Relaxed point defects in BaSnO3 (Pm-3m)

Each is one defect in a periodic cell, named by the atoms that it adds and removes. Nearby atoms may have rearranged, and its site needn't be the most stable one. Unless it was free, the lattice is the bulk crystal's, which may come from another functional.

One O vacancy (Ba12O35Sn12), relaxed in r2SCAN:
59
Lattice="4.1313 8.2626 4.1313 4.1313 4.1313 -8.2626 -12.394 0 12.394" pbc="T T T"
O 2.066 4.138 -4.141
O 4.118 6.21 -4.128
O 0 4.131 -2.066
Ba 2.046 6.207 -2.071
O 4.103 8.268 -2.075
Ba 6.213 10.331 -2.078
O 0.058 2.088 0.005
O -2.066 4.124 0.01
Sn 0.006 4.143 0.008
O 2.062 4.172 0.012
O -0.016 6.198 0.009
Sn -0.004 8.262 0.018
O 2.066 8.263 0
Sn 4.135 8.263 -0.018
O 4.147 10.327 -0.009
O -4.198 4.125 2.043
O 4.191 8.263 2.04
Ba -2.066 2.066 2.066
O -0.013 4.136 2.078
Ba -2.081 6.194 2.078
Ba 2.082 6.203 2.072
O 0.028 8.257 2.075
Ba 2.085 10.318 2.071
O -4.189 2.043 4.126
Sn -8.187 4.132 4.131
Sn -4.207 4.131 4.131
O -2.12 4.138 4.128
Sn -0.024 4.138 4.134
O -4.196 6.219 4.127
O 0 6.197 4.131
O -2.061 8.256 4.128
Sn 0.024 8.256 4.128
O 2.12 8.256 4.135
O 0.013 10.315 4.128
Ba -2.063 10.279 6.148
Ba -6.195 2.022 6.244
O -8.196 4.138 6.219
O -4.191 4.131 6.222
Ba -6.199 6.246 6.246
Ba -2.082 6.191 6.19
O -4.131 8.263 6.197
O 0.013 8.258 6.184
O -8.263 2.066 8.263
Sn -8.257 4.138 8.273
O -6.197 4.138 8.311
O -4.141 6.196 8.27
O -2.062 8.222 8.251
O -6.201 8.27 8.266
Sn -4.124 8.251 8.266
Sn -0.006 8.251 8.254
O -4.067 10.306 8.267
Ba -10.33 2.11 10.281
O -8.284 4.136 10.327
Ba -6.197 6.197 10.328
O -4.11 8.258 10.33
O -6.197 8.256 12.346
Sn -8.27 4.143 12.39
O -8.253 6.198 12.387
Sn -4.137 8.256 12.384
